Relaxed structures: amorphous SiO2/HfO2 with an oxide layer of 75% Gd and 25% Al

Each slab has the added oxide between SiO2 below and HfO2 above. Learned potentials melted, quenched and relaxed it. DFT then relaxed only its middle, for up to 12 steps.

A slab (Al2Gd6Hf24O108Si24), relaxed in r2SCAN:
164
Lattice="10.5 0 0 0 10.5 0 0 0 29" pbc="T T F"
O 8.038 7.598 5.236
O 1.297 8.131 5.321
O 9.515 9.741 5.258
O 1.614 5.299 5.438
O 1.598 0.231 5.486
O 8.597 4.931 5.621
O 2.584 2.646 5.735
O 6.602 9.758 5.715
Si 0.568 9.525 5.819
Si 8.099 9.102 5.865
O 4.185 0.449 6.196
O 0.085 3.268 6.233
Si 1.607 3.85 6.243
Si 8.619 6.443 6.199
Si 1.216 6.733 6.162
Si 2.69 1.112 6.318
O 10.165 6.702 6.601
Si 9.147 3.828 6.697
O 7.977 2.748 6.863
Si 5.559 10.349 6.854
O 0.426 9.484 7.445
O 2.138 6.81 7.497
O 8.351 9.051 7.477
O 6.371 1.012 7.601
O 7.773 6.522 7.572
O 2.039 4.202 7.761
O 2.243 1.185 7.888
O 9.152 0.88 8.063
Si 7.746 1.691 8.058
O 5.19 9.317 8.086
O 9.245 4.48 8.205
Si 9.56 9.828 8.233
O 4.467 2.978 8.531
Si 2.451 5.575 8.509
O 6.657 4.666 8.832
Si 8.066 5.465 8.753
O 4.051 5.562 8.755
Si 3.31 1.906 9.011
Si 5.066 4.372 9.218
O 7.391 2.068 9.586
O 9.715 8.937 9.63
O 4.139 0.673 9.677
Si 4.895 9.737 9.662
O 1.583 5.86 9.806
O 8.502 6.397 9.988
O 2.415 2.716 10.098
O 3.896 8.672 10.384
Si 9.288 7.672 10.612
O 6.211 9.78 10.675
O 4.838 4.367 10.794
Si 7.575 2.144 11.183
Si 1.406 6.144 11.363
O 8.717 3.197 11.532
O 10.453 6.896 11.487
Si 2.067 2.999 11.643
O 8.303 8.418 11.655
O 8.164 0.637 11.784
Si 3.388 8.57 11.922
Si 7.335 9.7 11.871
O 1.754 4.623 12.004
O 2.369 7.294 11.989
O 0.924 2.019 12.121
O 6.327 2.386 12.157
O 2.912 10.072 12.418
O 3.299 2.365 12.593
Gd 5.305 4.122 12.777
O 4.529 8.133 12.958
O 6.627 5.992 13.108
Gd 9.658 2.223 13.168
Si 3.112 0.877 13.385
O 6.898 9.438 13.441
O 4.598 0.805 14.18
Al 7.899 5.394 14.154
Hf 5.914 7.641 14.172
O 9.122 4.147 14.283
O 2.102 0.854 14.654
O 4.425 3.445 14.804
O 7.925 6.945 15.061
O 8.929 1.465 15.173
Si 4.894 1.948 15.315
O 6.891 4.499 15.288
O 4.617 6.432 15.291
Gd 7.429 10.367 15.547
O 6.412 1.877 15.797
O 2.205 8.928 15.939
Hf 8.321 3.187 15.974
O 1.983 5.481 16.044
O 5.87 8.681 15.963
Al 2.752 0.157 16.246
Hf 3.074 3.854 16.276
Hf 3.008 7.189 16.297
O 9.08 8.962 16.323
O 3.695 1.799 16.439
Si 8.637 7.421 16.444
O 9.89 6.514 16.835
O 10.112 3.537 16.919
Gd 6.035 5.511 17.03
O 3.974 10.035 17.519
O 4.318 4.376 17.635
O 1.664 0.479 17.673
O 7.473 3.879 17.726
O 7.463 7.256 17.658
Gd 0.353 9.118 17.775
O 6.925 10.368 17.822
O 1.9 3.526 17.875
O 4.299 7.136 17.932
O 1.647 7.165 17.953
Hf 0.491 5.25 18.053
Hf 5.515 8.956 18.059
O 9.559 0.686 18.315
Hf 0.446 2.095 18.292
O 9.486 5.75 19.292
Hf 8.042 0.081 19.442
Hf 3.112 0.179 19.436
O 10.059 3.386 19.442
O 9.325 8.81 19.356
Gd 3.44 3.458 19.543
O 4.39 1.576 19.56
Hf 8.157 3.821 19.575
Hf 8.2 7.211 19.622
Hf 2.877 7.393 19.56
O 4.229 8.948 19.751
O 1.914 5.499 19.866
O 6.833 8.855 19.948
O 1.663 8.967 19.91
O 1.712 1.807 19.953
O 7.372 1.961 19.985
O 6.917 5.481 19.997
O 2.89 0.188 21.648
O 2.89 7.188 21.647
O 8.141 0.187 21.652
O 2.888 3.688 21.65
O 8.14 3.687 21.654
O 8.142 7.186 21.652
O 0.362 0.187 21.841
O 5.612 0.188 21.845
O 0.36 3.688 21.845
O 5.61 3.685 21.844
O 0.361 7.188 21.844
O 5.614 7.186 21.843
Hf 1.476 1.939 22.131
Hf 6.728 1.938 22.137
Hf 1.476 5.439 22.131
Hf 6.727 5.435 22.135
Hf 1.477 8.938 22.129
Hf 6.728 8.937 22.134
Hf 4.14 0.186 23.234
Hf 9.393 0.186 23.235
Hf 4.139 3.685 23.235
Hf 9.39 3.687 23.238
Hf 4.141 7.186 23.231
Hf 9.391 7.187 23.237
O 2.845 1.939 23.606
O 8.097 1.939 23.612
O 2.844 5.442 23.605
O 8.095 5.438 23.61
O 2.846 8.94 23.604
O 8.096 8.94 23.609
O 0.038 1.935 23.658
O 5.287 1.936 23.661
O 0.038 5.438 23.659
O 5.285 5.435 23.657
O 0.039 8.937 23.657
O 5.287 8.935 23.657

A slab (Al2Gd6Hf24O108Si24), relaxed in r2SCAN:
164
Lattice="10.5 0 0 0 10.5 0 0 0 29" pbc="T T F"
O 3.55 8.438 5.143
O 6.117 7.909 5.205
O 0.806 8.001 5.338
O 8.722 7.001 5.376
O 2.307 5.9 5.584
O 5.354 0.035 5.802
O 6.654 5.325 5.845
Si 2.321 7.546 5.765
Si 4.986 8.916 5.83
Si 7.18 6.887 5.935
O 6.625 2.439 6.207
Si 10.06 7.42 6.242
Si 6.469 0.862 6.727
O 7.717 10.283 6.671
O 0.992 3.598 6.778
Si 6.401 3.985 6.788
Si 1.484 5.181 6.833
O 0.138 6.085 7.002
O 9.618 8.591 7.293
O 4.889 4.062 7.357
O 7.299 7.582 7.421
O 2.421 7.739 7.38
O 4.834 8.659 7.436
Si 8.091 9.01 7.658
O 7.447 4.266 7.987
Si 1.266 2.675 8.113
O 2.571 5.163 8.059
O 0.709 1.144 8.226
Si 3.432 8.661 8.23
O 2.777 10.134 8.223
O 2.889 2.609 8.304
O 6.251 1.048 8.352
Si 3.678 4.028 8.424
Si 1.472 0.054 9.17
O 0.633 3.694 9.277
O 8.043 9.131 9.261
Si 7.47 4.01 9.622
O 9.516 6.142 9.615
O 0.147 9.718 9.649
O 3.696 8.116 9.684
Si 6.879 1.165 9.845
O 4.2 4.326 9.926
O 8.494 0.931 10.026
O 6.603 2.731 10.126
Si 10.198 4.773 10.101
O 6.633 5.25 10.326
Si 9.153 9.946 10.256
O 8.876 3.828 10.362
O 2.21 0.387 10.544
O 6.117 0.124 10.814
Gd 8.032 7.216 10.889
Si 5.155 4.994 11.043
Si 3.744 7.73 11.23
O 4.746 6.496 11.4
O 0.418 5.263 11.503
O 2.251 7.314 11.649
O 8.906 9.184 11.621
O 2.03 2.493 11.898
Si 2.494 0.936 12.038
O 4.447 8.924 12.05
Si 5.225 10.341 12.133
O 4.133 1.007 12.225
O 5.258 4.151 12.393
Si 1.443 6.13 12.409
O 2.512 4.994 12.857
O 7.541 7.033 12.883
O 1.873 0.086 13.224
Si 2.066 3.455 13.184
O 6.169 10.336 13.473
O 0.881 6.834 13.729
Si 4.924 3.803 13.938
O 3.428 3.011 14.02
O 0.738 3.299 14.021
Gd 7.682 8.521 14.303
O 5.946 2.67 14.447
Al 5.759 1.009 14.776
O 9.767 8.541 14.9
O 4.752 4.949 15.026
Si 0.048 7.152 15.129
Gd 2.001 9.74 15.223
O 4.176 0.463 15.432
O 9.689 5.849 15.459
O 3.771 8.393 15.566
Gd 10.257 3.822 15.799
Gd 3.453 6.307 16.14
O 6.562 0.387 16.178
O 1.257 7.564 16.204
O 6.39 8.159 16.171
Al 5.075 9.442 16.175
Gd 3.244 2.492 16.268
O 1.546 1.074 16.371
O 1.81 4.354 16.465
O 5.04 2.72 17.83
O 10.389 2.842 17.916
O 5.11 6.013 17.872
O 5.107 9.619 17.939
O 7.609 2.669 18.058
O 7.648 6.042 18.127
O 2.444 9.58 18.086
O 10.467 9.593 18.062
Hf 6.507 0.836 18.244
O 0.014 6.07 18.173
O 2.529 6.209 18.21
Hf 6.509 7.811 18.235
O 7.646 9.59 18.24
Hf 1.176 0.79 18.363
O 2.424 2.581 18.356
Hf 6.4 4.366 18.417
Hf 1.11 7.87 18.409
Hf 1.222 4.428 18.54
Hf 9.061 2.655 19.568
Hf 9.075 6.111 19.629
Hf 3.813 9.6 19.588
Hf 9.087 9.625 19.616
O 5.013 0.872 19.687
O 10.191 0.947 19.745
Hf 3.912 2.584 19.676
Hf 3.906 6.147 19.659
O 5.019 7.856 19.695
O 5.028 4.354 19.864
O 10.207 7.871 19.87
O 7.702 0.921 20.012
O 7.673 4.347 20.046
O 10.211 4.338 19.951
O 7.715 7.809 20.033
O 2.479 0.778 20.067
O 2.523 4.42 20.104
O 2.468 7.895 20.071
O 3.616 2.621 21.73
O 8.865 2.619 21.729
O 3.617 6.11 21.729
O 8.866 6.115 21.728
O 3.619 9.611 21.724
O 8.872 9.613 21.728
O 1.086 2.614 21.919
O 6.337 2.615 21.923
O 1.087 6.113 21.92
O 6.338 6.113 21.925
O 1.092 9.614 21.927
O 6.343 9.612 21.917
Hf 2.203 0.865 22.209
Hf 7.455 0.866 22.205
Hf 2.207 4.365 22.211
Hf 7.455 4.364 22.211
Hf 2.206 7.862 22.207
Hf 7.458 7.863 22.21
Hf 4.869 2.614 23.316
Hf 10.117 2.614 23.314
Hf 4.869 6.112 23.317
Hf 10.12 6.113 23.314
Hf 4.871 9.611 23.309
Hf 10.119 9.613 23.316
O 0.762 0.865 23.738
O 3.572 0.866 23.68
O 6.013 0.861 23.73
O 8.82 0.868 23.681
O 0.767 4.361 23.737
O 3.573 4.371 23.689
O 6.017 4.36 23.741
O 8.824 4.371 23.687
O 0.768 7.861 23.737
O 3.576 7.864 23.679
O 6.018 7.865 23.737
O 8.826 7.866 23.686

A slab (Al2Gd6Hf24O108Si24), relaxed in r2SCAN:
164
Lattice="10.5 0 0 0 10.5 0 0 0 29" pbc="T T F"
O 10.174 3.996 5.214
O 0.719 6.55 5.282
O 10.313 9.225 5.375
O 7.575 3.194 5.516
O 9.475 1.37 5.605
O 2.319 4.42 5.592
O 6.128 1.006 5.692
Si 0.816 5 5.846
Si 9.132 2.937 5.922
O 4.923 3.544 5.867
Si 0.765 8.012 5.985
O 2.261 8.677 6.045
O 4.152 6.164 6.135
Si 6.217 2.586 6.193
Si 10.264 0.127 6.259
O 5.412 8.695 6.269
O 3.888 0.28 6.445
Si 3.755 4.588 6.365
O 1.303 0.606 6.475
Si 5.433 10.312 6.586
Si 2.505 10.096 6.848
Si 4.936 7.294 7.011
O 0.504 5.069 7.444
O 9.269 3.171 7.526
O 6.242 6.45 7.458
O 0.287 7.834 7.53
O 9.679 10.195 7.722
O 6.409 2.52 7.818
O 3.454 4.271 7.929
O 8.171 8.088 7.879
O 6.099 10.469 8.069
Si 9.75 4.507 8.312
O 4.032 7.667 8.315
Si 9.619 8.668 8.28
O 8.523 5.543 8.438
O 2.544 9.824 8.44
Si 7.463 6.754 8.451
Si 6.594 1.3 8.879
Si 3.14 8.566 9.315
O 2.072 2.656 9.352
Si 3.232 3.845 9.442
O 10.228 4.068 9.791
O 7.913 1.301 9.851
O 5.337 1.476 9.896
O 1.794 7.763 9.863
O 9.813 8.578 9.888
O 7.028 7.011 9.956
O 4.586 3.716 10.264
Si 1.107 3.498 10.393
O 2.228 4.744 10.472
Si 0.637 8.384 10.745
O 3.842 8.948 10.703
Si 5.052 2.395 11.265
O 4.729 6.591 11.307
Si 6.331 6.825 11.376
Si 7.897 1.673 11.485
O 8.072 3.294 11.669
O 0.956 2.673 11.753
O 3.616 1.967 11.918
O 6.335 1.436 12.042
O 6.164 8.345 12.03
Si 4.455 8.396 12.142
O 0.69 8.796 12.209
O 7.162 5.757 12.262
O 5.59 3.686 12.398
O 8.751 0.749 12.461
Si 7.145 4.162 12.714
Si 2.253 2.357 12.752
Gd 3.946 5.126 12.984
O 4.304 9.813 13.022
O 3.938 7.451 13.444
O 1.856 1.001 13.53
Gd 6.661 10.117 13.474
O 2.517 3.683 13.585
Gd 10.376 10.125 13.972
Al 2.994 10.28 14.142
O 7.536 3.97 14.242
O 8.473 9.151 14.152
O 5.141 5.666 14.767
O 1.764 9.168 14.783
Si 4.85 7.258 14.895
O 6.236 8.091 14.935
O 6.712 0.396 15.55
O 3.645 0.027 15.728
Gd 8.032 2.273 15.88
O 9.478 0.369 15.974
Gd 7.825 5.685 15.959
O 3.85 7.668 16.095
Hf 7.95 9.209 16.117
O 9.293 4.061 16.247
O 9.048 7.5 16.22
Al 2.636 9.105 16.385
Gd 5.047 0.617 17.383
O 6.36 2.678 17.42
O 1.136 9.204 17.503
O 6.2 5.779 17.644
O 6.405 8.935 17.556
O 0.853 2.25 17.796
O 3.722 2.434 17.838
O 0.793 5.761 17.809
O 8.861 2.125 17.943
O 3.682 9.207 17.942
O 3.695 5.724 17.994
O 8.81 5.764 18.034
O 8.945 9.329 17.982
Hf 10.204 0.554 18.096
Hf 10.171 3.993 18.116
Hf 10.119 7.428 18.117
Hf 4.892 4.045 18.225
Hf 4.861 7.471 18.174
O 6.436 0.535 19.241
Hf 2.332 2.225 19.331
Hf 7.485 2.261 19.402
Hf 2.199 5.76 19.377
Hf 2.311 9.312 19.435
Hf 7.476 9.287 19.415
O 1.102 0.441 19.523
Hf 7.442 5.779 19.458
O 1.12 7.569 19.535
O 1.187 3.998 19.568
O 6.337 4.018 19.641
O 6.318 7.505 19.631
O 8.898 3.958 19.801
O 3.653 7.511 19.838
O 8.882 7.522 19.812
O 3.576 0.534 19.852
O 8.91 0.511 19.852
O 3.675 3.986 19.867
O 2.491 2.266 21.486
O 7.742 2.268 21.491
O 2.483 5.752 21.489
O 7.733 5.752 21.491
O 2.49 9.256 21.488
O 7.742 9.256 21.489
O 5.017 2.261 21.683
O 10.266 2.258 21.681
O 5.009 5.761 21.69
O 10.259 5.755 21.685
O 5.012 9.257 21.684
O 10.266 9.253 21.677
Hf 3.901 0.511 21.972
Hf 9.152 0.505 21.971
Hf 3.896 4.009 21.976
Hf 9.143 4.005 21.976
Hf 3.896 7.508 21.976
Hf 9.147 7.504 21.973
Hf 1.233 2.257 23.069
Hf 6.484 2.261 23.073
Hf 1.228 5.753 23.073
Hf 6.479 5.758 23.076
Hf 1.232 9.253 23.068
Hf 6.482 9.258 23.07
O 2.524 0.509 23.437
O 7.775 0.51 23.437
O 2.52 4.007 23.447
O 2.52 7.506 23.444
O 7.772 7.506 23.442
O 0.085 0.503 23.496
O 5.335 0.509 23.499
O 0.078 4.005 23.502
O 5.328 4.009 23.505
O 7.769 4.009 23.452
O 0.081 7.506 23.501
O 5.331 7.513 23.506

A slab (Al2Gd6Hf24O108Si24), relaxed in r2SCAN:
164
Lattice="10.5 0 0 0 10.5 0 0 0 29" pbc="T T F"
O 3.506 0.895 5.171
O 6.03 0.002 5.298
O 0.724 1.404 5.321
O 8.492 1.073 5.399
O 3.828 8.836 5.61
Si 4.524 10.298 5.834
Si 2.151 1.126 6.054
Si 7.138 0.727 6.244
Si 9.848 1.529 6.178
O 7.426 4.479 6.227
O 1.508 7.546 6.171
O 4.62 3.964 6.283
O 1.972 4.996 6.38
O 9.909 5.659 6.461
O 9.697 3.078 6.585
Si 2.565 8.672 6.654
O 6.497 2.115 6.814
Si 0.924 6.165 6.845
O 1.912 10.171 6.775
O 2.488 2.455 6.949
Si 6.124 3.7 6.886
Si 8.919 4.444 6.933
Si 3.104 3.962 6.95
O 7.571 10.186 7.427
O 4.598 0.019 7.472
O 9.974 0.565 7.491
O 3.237 8.404 8.128
Si 8.942 10.105 8.309
O 6.092 4.233 8.429
O 3.309 4.565 8.415
O 0.801 6.593 8.414
O 9.435 8.549 8.544
O 8.658 4.427 8.551
O 7.012 6.721 8.711
Si 4.135 9.627 8.757
Si 7.418 5.326 9.163
O 4.517 2.418 9.341
Si 4.578 4.04 9.31
Si 10.416 7.539 9.396
O 3.272 0.181 9.736
O 5.276 9.118 9.741
O 8.613 0.161 9.79
Si 3.422 1.681 10.3
O 2.104 2.643 10.253
O 0.925 8.493 10.272
O 9.675 6.511 10.453
O 7.695 4.874 10.712
O 4.717 4.574 10.786
O 0.178 1.222 10.862
O 10.339 3.909 10.971
Si 9.349 0.397 11.2
Si 0.818 2.646 11.243
Si 9.252 5.101 11.215
Si 5.816 9.47 11.216
O 6.232 0.54 11.321
O 6.97 8.469 11.592
O 3.898 1.924 11.888
Si 0.793 8.87 11.851
O 9.752 9.501 11.973
O 8.503 1.353 12.174
Al 4.792 3.493 12.163
O 4.641 9.456 12.409
Si 6.922 1.377 12.518
O 6.423 2.932 12.514
O 1.812 9.879 12.55
O 0.784 7.402 12.57
O 1.287 2.591 12.817
O 9.033 5.326 12.794
Gd 7.887 7.314 13.067
O 4.363 7.018 13.271
O 4.241 4.371 13.564
Si 4.779 8.508 13.724
Gd 2.844 0.777 13.767
O 6.574 5.697 13.901
Si 0.572 6.745 14.01
O 6.764 0.961 14.067
Si 4.963 5.722 14.067
Al 0.576 3.414 14.216
O 0.884 5.159 14.217
Gd 7.656 3.72 14.438
O 6.273 8.538 14.387
O 9.629 7.277 14.58
O 9.558 2.825 14.683
O 3.837 9.256 14.857
O 1.721 7.306 15.033
O 1.758 2.974 15.52
O 4.567 6.022 15.615
O 1.577 0.103 15.659
Gd 6.096 10.359 15.79
O 4.455 1.3 15.882
O 6.011 3.761 16.086
Gd 2.379 5.236 16.11
Hf 2.266 8.76 16.262
O 8.376 4.663 16.532
Gd 9.268 6.665 16.663
Hf 1.16 1.627 16.859
O 0.428 8.564 17.247
Hf 4.889 2.583 17.311
Hf 5.602 5.455 17.3
O 7.104 6.893 17.311
O 6.982 1.607 17.394
O 0.521 5.516 17.354
O 2.916 7.094 17.381
O 3.876 4.31 17.539
O 10.167 2.732 17.716
O 3.47 9.441 17.85
O 6.867 9.473 17.843
Hf 8.056 3.344 17.947
O 2.739 1.736 18.062
O 0.346 0.476 18.618
O 6.324 4.072 18.613
O 5.202 6.863 19.005
O 9.201 7.156 18.96
Hf 7.056 7.86 19.003
O 5.142 1.486 19.134
Hf 3.35 7.738 19.145
Hf 0.059 8.884 19.106
Hf 6.945 0.494 19.198
Hf 3.504 0.341 19.274
Hf 0.216 5.508 19.283
O 8.423 1.779 19.563
Hf 10.344 2.17 19.619
O 9.071 4.202 19.64
O 1.406 7.128 19.587
O 1.298 3.883 19.817
O 5.141 9.457 19.85
O 8.521 9.45 19.793
O 1.963 9.478 19.862
O 3.424 0.362 21.421
O 6.928 0.363 21.423
O 10.429 0.364 21.417
O 3.416 5.614 21.413
O 6.92 5.612 21.409
O 10.431 5.613 21.413
O 3.427 3.086 21.614
O 6.932 3.087 21.611
O 10.43 3.087 21.616
O 3.423 8.337 21.615
O 6.925 8.337 21.606
O 10.424 8.338 21.609
Hf 1.678 4.204 21.902
Hf 5.178 4.203 21.895
Hf 8.681 4.201 21.898
Hf 1.674 9.454 21.902
Hf 5.175 9.454 21.905
Hf 8.676 9.454 21.901
Hf 3.429 1.617 23.005
Hf 6.93 1.62 23.005
Hf 10.43 1.615 23.005
Hf 3.421 6.865 22.999
Hf 6.923 6.867 22.994
Hf 10.424 6.868 22.998
O 1.676 0.323 23.377
O 5.178 0.324 23.378
O 8.683 0.324 23.375
O 1.68 2.766 23.432
O 5.181 2.767 23.424
O 8.679 2.767 23.432
O 1.674 5.574 23.375
O 5.171 5.574 23.364
O 8.674 5.576 23.365
O 1.67 8.017 23.428
O 5.176 8.014 23.427
O 8.671 8.016 23.426

A slab (Al2Gd6Hf24O108Si24), relaxed in r2SCAN:
164
Lattice="10.5 0 0 0 10.5 0 0 0 29" pbc="T T F"
O 4.682 3.587 5.297
O 3.889 1.062 5.381
O 7.399 4.626 5.409
O 5.248 6.187 5.375
O 4.439 8.883 5.471
O 2.062 2.992 5.734
O 0.279 1.008 5.814
Si 5.783 4.693 5.793
Si 3.622 2.554 6.02
O 9.86 3.636 5.985
O 9.553 6.292 6.143
O 8.658 9.953 6.07
Si 5.192 7.603 6.17
Si 4.602 10.347 6.179
O 6.201 0.14 6.346
Si 0.587 2.57 6.306
Si 8.778 4.847 6.31
O 6.732 8.081 6.447
O 0.325 8.695 6.581
Si 10.162 10.208 6.611
Si 7.301 9.563 6.849
Si 10.303 7.266 7.235
O 5.727 4.439 7.385
O 4.367 7.405 7.54
O 3.867 2.398 7.64
O 4.069 10.345 7.724
O 0.714 2.523 7.922
O 8.222 4.952 7.856
O 1.017 6.368 7.851
O 10.142 0.188 8.165
Si 6.739 4.906 8.543
O 9.318 7.638 8.479
O 7.586 9.566 8.452
Si 4.22 1.172 8.666
Si 10.347 1.604 8.933
O 8.902 2.319 9.043
O 2.272 4.057 8.973
Si 4.479 6.776 9.013
Si 1.662 5.548 9.09
O 5.947 6.14 9.169
O 3.04 6.274 9.435
Si 8.534 8.661 9.438
O 5.502 1 9.662
O 3.027 1.598 9.755
O 6.934 3.899 9.778
Si 8.13 2.963 10.307
Si 2.754 3.146 10.264
O 0.555 5.578 10.287
O 4.566 7.883 10.262
O 0.382 1.214 10.37
O 9.593 9.422 10.401
O 7.601 7.87 10.497
O 4.037 3.698 11.046
Si 6.077 0.959 11.223
O 7.46 1.818 11.193
O 9.233 3.788 11.172
O 1.448 3.352 11.255
Si 10.448 10.453 11.279
Si 0.232 4.408 11.386
O 6.54 9.956 11.657
Si 4.316 7.676 11.836
Si 7.143 8.473 11.934
O 1.311 9.897 11.902
O 5.162 1.596 12.388
O 9.483 0.49 12.458
O 5.848 7.596 12.523
O 3.667 9.004 12.489
Al 4.733 3.316 12.622
O 3.616 6.416 12.568
O 0.104 5.049 12.865
O 8.28 8.241 13.034
Si 2.227 9.41 13.141
O 6.073 4.288 13.299
O 0.79 2.064 13.533
Si 9.847 1.469 13.692
O 3.42 3.501 13.874
O 1.435 8.235 13.89
O 8.637 2.569 13.99
Gd 1.796 6.131 14.055
O 2.741 0.048 14.199
Gd 8.786 4.971 14.224
Gd 5.317 6.009 14.218
Hf 2.418 2.008 14.697
O 6.899 10.234 14.895
O 9.441 0.509 14.994
Al 7.734 1.304 14.97
Gd 8.707 8.79 15.041
O 10.311 6.074 15.266
O 7.256 6.609 15.311
O 3.544 6.511 15.458
Gd 4.837 10.007 15.559
O 3.85 1.421 16.06
O 1.128 2.163 16.194
O 7.033 2.138 16.266
O 5.237 8.214 17.033
O 8.81 7.938 17.181
O 8.538 5.233 17.448
Hf 3.552 6.713 17.441
Hf 7.122 6.711 17.382
O 1.873 7.811 17.388
O 8.865 0.01 17.523
O 2.088 5.183 17.45
O 5.399 5.534 17.486
Gd 0.107 6.429 17.457
Hf 0.198 1.173 17.648
O 1.87 10.406 17.563
O 5.391 0.304 17.717
Hf 3.357 1.29 17.99
Hf 7.333 1.35 18.011
O 9.217 2.432 18.254
O 3.934 3.068 18.637
O 1.567 2.231 18.743
O 7.047 8.051 18.984
Hf 8.888 9.108 19.026
Hf 5.357 9.207 19.024
O 6.867 2.972 19.056
Hf 2.048 4.106 19.086
Hf 8.686 4.135 19.098
Hf 5.385 4.353 19.119
O 3.682 8.063 19.12
Hf 1.799 9.024 19.053
O 0.042 7.958 19.229
O 0.106 4.948 19.401
O 0.091 0 19.499
O 7.168 0.014 19.595
O 3.614 0.069 19.58
O 3.629 5.402 19.586
O 7.113 5.441 19.588
O 1.861 4.12 21.203
O 5.36 4.119 21.203
O 8.855 4.121 21.206
O 1.871 9.37 21.199
O 5.372 9.369 21.204
O 8.867 9.371 21.2
O 1.864 1.399 21.393
O 5.365 1.398 21.4
O 8.864 1.402 21.397
O 1.865 6.648 21.397
O 5.367 6.649 21.399
O 8.866 6.649 21.398
Hf 0.114 0.286 21.679
Hf 3.614 0.285 21.683
Hf 7.115 0.285 21.686
Hf 0.114 5.535 21.686
Hf 3.615 5.535 21.684
Hf 7.114 5.534 21.687
Hf 1.861 2.87 22.786
Hf 5.361 2.873 22.788
Hf 8.861 2.871 22.79
Hf 1.868 8.123 22.785
Hf 5.369 8.122 22.79
Hf 8.868 8.122 22.787
O 0.113 1.724 23.21
O 3.609 1.727 23.209
O 7.113 1.724 23.214
O 0.107 4.167 23.16
O 3.61 4.17 23.16
O 7.105 4.167 23.163
O 0.118 6.976 23.213
O 3.617 6.979 23.209
O 7.119 6.975 23.214
O 0.117 9.418 23.152
O 3.619 9.421 23.16
O 7.12 9.418 23.162

A slab (Al2Gd6Hf24O108Si24), relaxed in r2SCAN:
164
Lattice="10.5 0 0 0 10.5 0 0 0 29" pbc="T T F"
O 6.951 3.549 5.291
O 6.337 0.711 5.361
O 8.089 6.135 5.617
O 4.456 2.57 5.662
O 9.718 8.455 5.674
Si 6.037 2.273 5.803
O 7.079 8.586 5.843
O 1.895 8.942 5.825
O 0.237 0.528 5.968
Si 8.378 7.651 6.209
O 2.039 2.406 6.298
Si 7.242 4.876 6.264
Si 0.393 9.435 6.267
O 4.548 9.423 6.333
Si 6.135 9.835 6.283
O 3.613 6.975 6.353
O 5.799 5.492 6.657
Si 3.227 8.515 6.68
O 9.952 2.892 6.789
Si 0.662 1.818 6.874
Si 3.451 2.865 6.918
O 3.433 4.455 7.2
Si 4.321 5.8 7.223
O 6.229 2.314 7.4
O 8.01 4.345 7.608
O 8.595 7.397 7.796
O 6.647 10.227 7.78
O 0.296 9.447 7.88
Si 8.977 3.139 8.072
O 3.767 2.085 8.335
O 2.76 8.645 8.254
Si 6.831 1.205 8.401
O 0.946 1.65 8.485
O 8.358 1.677 8.503
O 4.397 6.359 8.72
Si 1.286 8.733 8.942
O 0.512 7.299 9.118
Si 9.364 7.2 9.227
O 9.796 3.573 9.393
O 5.91 1.409 9.714
Si 4.455 2.141 9.794
Si 0.629 0.904 9.923
O 9.576 0.405 10.027
O 9.024 5.861 10.044
O 4.568 3.713 10.11
Si 4.493 6.955 10.21
O 1.357 9.809 10.177
O 8.985 8.349 10.275
O 5.298 8.352 10.41
Si 9.876 4.595 10.646
O 2.923 6.982 10.76
O 0.923 5.085 10.875
Si 8.884 9.796 10.949
O 3.641 1.431 10.992
O 7.301 10.084 11.024
O 0.912 1.799 11.176
O 5.311 5.942 11.161
Si 4.757 4.455 11.538
Si 2.142 5.798 11.644
Si 6.056 9.213 11.577
O 9.24 3.993 12.008
O 3.251 4.73 12.167
O 4.991 10.17 12.243
O 9.687 9.889 12.354
Si 3.866 0.799 12.481
O 5.775 3.708 12.455
Gd 1.112 8.835 12.72
Gd 9.951 1.87 12.828
O 6.711 8.315 12.797
O 1.613 6.615 12.939
O 2.549 10.448 13.017
Gd 7.469 4.175 13.615
O 4.171 1.782 13.688
O 8.001 2.185 14.078
O 0.916 1.973 14.241
Si 6.819 8.662 14.382
Al 1.876 0.618 14.592
O 0.723 9.693 14.716
O 0.067 6.079 14.928
O 8.2 9.327 14.907
O 5.694 9.742 14.899
Hf 2.033 5.978 15.029
O 3.124 7.647 15.022
O 6.298 7.358 15.229
O 5.747 4.381 15.299
O 8.1 5.442 15.431
Gd 4.294 2.744 15.625
Gd 7.288 0.939 15.69
O 2.611 4.184 15.716
O 2.903 0.65 16.008
Al 6.394 5.767 16.118
Si 9.477 5.97 16.111
Hf 4.59 8.434 16.102
Hf 9.865 9.534 16.195
O 9.264 0.837 16.528
O 9.171 7.512 16.654
O 1.685 6.126 16.992
O 5.915 1.884 17.146
O 4.662 6.66 17.11
O 9.934 5.04 17.372
O 0.936 9.39 17.535
O 6.115 9.045 17.574
O 1.047 2.195 17.661
Hf 2.013 4.046 17.746
O 3.487 9.038 17.71
O 6.959 5.973 17.801
Hf 2.294 0.616 17.92
O 3.508 2.659 17.945
Hf 7.697 7.871 18.182
Hf 2.7 7.201 18.303
O 8.861 9.563 18.275
O 3.339 5.232 18.763
Hf 5.226 2.079 19.038
Gd 9.864 2.055 19.042
Hf 5.268 5.82 19.15
O 3.811 0.504 19.254
Hf 10.449 8.982 19.298
Hf 4.995 9.32 19.278
Hf 9.72 5.289 19.385
O 9.166 7.272 19.428
O 0.883 4.075 19.533
O 8.639 3.763 19.557
O 5.849 3.93 19.585
O 0.918 0.33 19.653
O 6.321 0.436 19.709
O 1.254 7.462 19.657
O 4.065 7.505 19.692
O 6.47 7.563 19.749
O 5.155 2.184 21.345
O 10.406 2.184 21.338
O 5.155 5.684 21.346
O 10.406 5.685 21.34
O 5.157 9.183 21.345
O 10.407 9.183 21.341
O 2.433 2.179 21.541
O 7.681 2.179 21.541
O 2.434 5.679 21.539
O 7.682 5.68 21.54
O 2.435 9.179 21.537
O 7.684 9.178 21.541
Hf 1.322 0.429 21.824
Hf 6.571 0.428 21.83
Hf 1.321 3.929 21.823
Hf 6.57 3.929 21.829
Hf 1.321 7.429 21.823
Hf 6.57 7.429 21.829
Hf 3.906 2.178 22.93
Hf 9.159 2.178 22.924
Hf 3.905 5.678 22.929
Hf 9.158 5.679 22.925
Hf 3.906 9.177 22.928
Hf 9.159 9.177 22.927
O 5.202 0.431 23.302
O 10.453 0.433 23.297
O 5.202 3.931 23.303
O 10.453 3.93 23.296
O 5.202 7.432 23.303
O 10.454 7.432 23.298
O 2.761 0.428 23.352
O 8.013 0.428 23.353
O 2.761 3.93 23.351
O 8.013 3.929 23.351
O 2.76 7.429 23.351
O 8.013 7.428 23.354
